Crystal record: GaCoF6 (R-3)

GaCoF6 was derived from InCoF6 (R-3; itself a constructed crystal) by replacing In by Ga.

VASP relaxed the cell in r2SCAN, with PBE PAW potentials (F, Co, Ga_d), a 520 eV cutoff, Gaussian smearing of 0.1 eV. That geometry also served for RPA@r2SCAN (VASP). A copy was also relaxed with PBEsol (VASP).

Computing times, on virtual CPUs of a shared Intel Xeon server
Method | k-points | One run
r2SCAN (VASP) | 9×9×9 | 6.4 min on 16 CPUs
PBEsol (VASP) | 9×9×9 | 2.8 min on 12 CPUs
rMS-RPBEl (VASP) | 9×9×9 | 7.9 min on 12 CPUs
HSE06 (VASP) | 5×5×5 | 61 min on 16 CPUs
RPA@r2SCAN (VASP) | n/a | 2.8 h on 16 CPUs
One run is the wall time to compute the 8-atom cell from scratch, at fixed geometry with those k-points, plus any analysis of its bands, orbitals and charges, which differs between methods. The RPA's time for a cell covers about twenty starts of its program, on the primitive cell and several k-meshes, which count as one run.

r2SCAN often misses the gap of magnetic compounds like this one. The RPA's numerical error is about 5 meV per atom in a crystal with a clear gap and 15 in one without (40 in a magnetic metal), or at times three times that, so it doesn't resolve smaller differences. Its formation energies count from magnetic elements whose own energies can be 0.1 to 0.2 eV per atom off. The density of states is a broadened average over interpolated bands, and can be 20% or more from the value at the Fermi level itself. The spins were started parallel, and another order may lie lower. The k-mesh alone can make changes of about 3% in the density of states, so its trend here is hardly resolved. A review of the runs doubts the density of states, as the average over energy may be far from the value at the Fermi level itself, and can even change the other way.

data_GaCoF6
_symmetry_space_group_name_H-M 'R-3'
_symmetry_Int_Tables_number 148
_cell_length_a 4.922
_cell_length_b 4.922
_cell_length_c 13.225
_cell_angle_alpha 90
_cell_angle_beta 90
_cell_angle_gamma 120
loop_
_atom_site_label
_atom_site_fract_x
_atom_site_fract_y
_atom_site_fract_z
F1 0.0404 0.3344 0.0837
Co1 0 0 0
Ga1 0 0 0.5

Property | r2SCAN | PBEsol | RPA@r2SCAN
Formation energy (eV/atom) | −2.481 | −2.141 | −2.382
Spin moment per atom (μB) | 0.50 | 0.50 | n/a
Volume per atom (Å³) | 11.56 | 11.77 | n/a
Density of states at E_F (states/eV per atom) | 0.65 | 0.77 | n/a

It has no band gap in r2SCAN, and the states at the Fermi level are mainly Co d. PBEsol+DMFT in the program w2dynamics has no result, as its self-consistent loop didn't settle.

At 0 K, the machine-learned potential PET-OMat-S finds no imaginary vibration in a supercell of 64 atoms.